Relaxed structures: Pm-3m ScAl3(100) on I4/mmm ZrAl3(001)

1 cell of ScAl3(100) on 1 of ZrAl3(001), with [001] along [010]; the film is strained by −2.1% and −2.1% in the plane and +1.5% along its normal. The learned potential PET-MAD placed the film on the substrate, for up to three pairs of terminations. DFT then relaxed up to 6 Å on each side of the interface, with the rest of the substrate held and the rest of the film rigid, and the same atoms of each slab alone.

The interface (21 Al, 3 Sc and 4 Zr atoms), relaxed in r2SCAN+rVV10:
28
Lattice="3.994 0 0 0 3.994 0 0 0 40.32" pbc="T T F"
Al 3.988 1.996 6.549
Al 1.994 3.993 6.55
Al 3.989 0 8.654
Zr 1.993 1.996 8.75
Al 1.994 0 10.783
Al 3.991 1.996 10.784
Zr 1.997 1.997 12.802
Al 0 0 12.914
Al 1.997 0 15.056
Al 0 1.997 15.056
Al 1.998 1.997 17.185
Zr 0.001 0 17.311
Al 1.998 0.001 19.327
Al 0.001 1.998 19.328
Zr 0.001 0.001 21.413
Al 1.998 1.998 21.43
Al 1.998 0.001 23.537
Al 0.001 1.998 23.537
Sc 0.001 0.002 25.583
Al 1.998 1.999 25.575
Al 1.998 0.002 27.663
Al 0.001 1.999 27.663
Sc 0.001 0.002 29.718
Al 1.999 2 29.711
Al 2.001 0.006 31.805
Al 0.002 2.001 31.806
Sc 0.002 0.003 33.845
Al 1.999 2.002 33.857

The strained slab of Pm-3m ScAl3(100) alone (9 Al and 3 Sc atoms), relaxed in r2SCAN+rVV10:
12
Lattice="3.994 0 0 0 3.994 0 0 0 24" pbc="T T F"
Al 2 0.003 6.783
Al 0.003 2 6.784
Al 2 2 8.826
Sc 0.003 0.003 8.908
Al 2 0.003 10.986
Al 0.003 2 10.986
Sc 0.004 0.003 13.059
Al 2.001 2 13.052
Al 2.003 0.007 15.146
Al 0.005 2.001 15.147
Sc 0.004 0.004 17.186
Al 2.001 2.003 17.198

The interface (21 Al, 3 Sc and 4 Zr atoms), relaxed in r2SCAN+rVV10:
28
Lattice="3.994 0 0 0 3.994 0 0 0 40.32" pbc="T T F"
Al 1.994 1.998 6.539
Zr 3.993 3.992 6.711
Al 1.998 0.001 8.666
Al 0 1.996 8.665
Zr 0.004 3.992 10.682
Al 2 1.995 10.851
Al 1.997 0 12.941
Al 0 1.997 12.941
Al 0 0 15.082
Zr 1.997 1.997 15.194
Al 1.997 0 17.213
Al 0 1.997 17.213
Al 0 0 19.305
Zr 1.997 1.997 19.291
Al 1.997 0 21.407
Al 0 1.997 21.407
Al 0.001 0 23.445
Sc 1.998 1.997 23.443
Al 0.001 1.997 25.517
Al 1.998 3.994 25.517
Al 0.001 0 27.563
Sc 1.998 1.996 27.571
Al 0.002 1.998 29.635
Al 1.997 3.993 29.636
Al 3.993 0 31.745
Sc 1.995 1.996 31.683
Al 3.993 1.998 33.824
Al 1.996 3.993 33.824

The strained slab of Pm-3m ScAl3(100) alone (9 Al and 3 Sc atoms), relaxed in r2SCAN+rVV10:
12
Lattice="3.994 0 0 0 3.994 0 0 0 24" pbc="T T F"
Sc 1.998 1.996 6.745
Al 0.001 3.993 6.885
Al 0.001 1.996 8.844
Al 1.997 3.993 8.844
Sc 1.997 1.996 10.924
Al 0 3.993 10.933
Al 0.002 1.997 13.005
Al 1.996 3.992 13.006
Sc 1.995 1.995 15.054
Al 3.993 3.993 15.115
Al 3.992 1.997 17.195
Al 1.996 3.992 17.195

The interface (21 Al, 3 Sc and 4 Zr atoms), relaxed in r2SCAN+rVV10:
28
Lattice="3.994 0 0 0 3.994 0 0 0 40.32" pbc="T T F"
Al 1.994 1.998 6.517
Zr 3.993 3.992 6.689
Al 1.998 0.001 8.644
Al 0 1.996 8.644
Zr 0.004 3.992 10.661
Al 2 1.995 10.829
Al 1.997 0 12.919
Al 0 1.997 12.919
Al 0 0 15.061
Zr 1.997 1.997 15.173
Al 1.996 0.002 17.194
Al 0 1.999 17.198
Al 0.001 0.004 19.292
Zr 1.997 2.001 19.265
Al 1.999 0.008 21.395
Al 0.002 2.004 21.413
Al 0.001 0.014 23.367
Al 1.998 2.011 23.445
Sc 1.998 0.017 25.511
Al 0.001 2.014 25.537
Al 0.001 0.019 27.58
Al 1.997 2.016 27.595
Sc 1.998 0.02 29.644
Al 0.001 2.018 29.637
Al 0.003 0.024 31.731
Al 1.999 2.018 31.732
Sc 1.998 0.021 33.771
Al 0.001 2.02 33.782
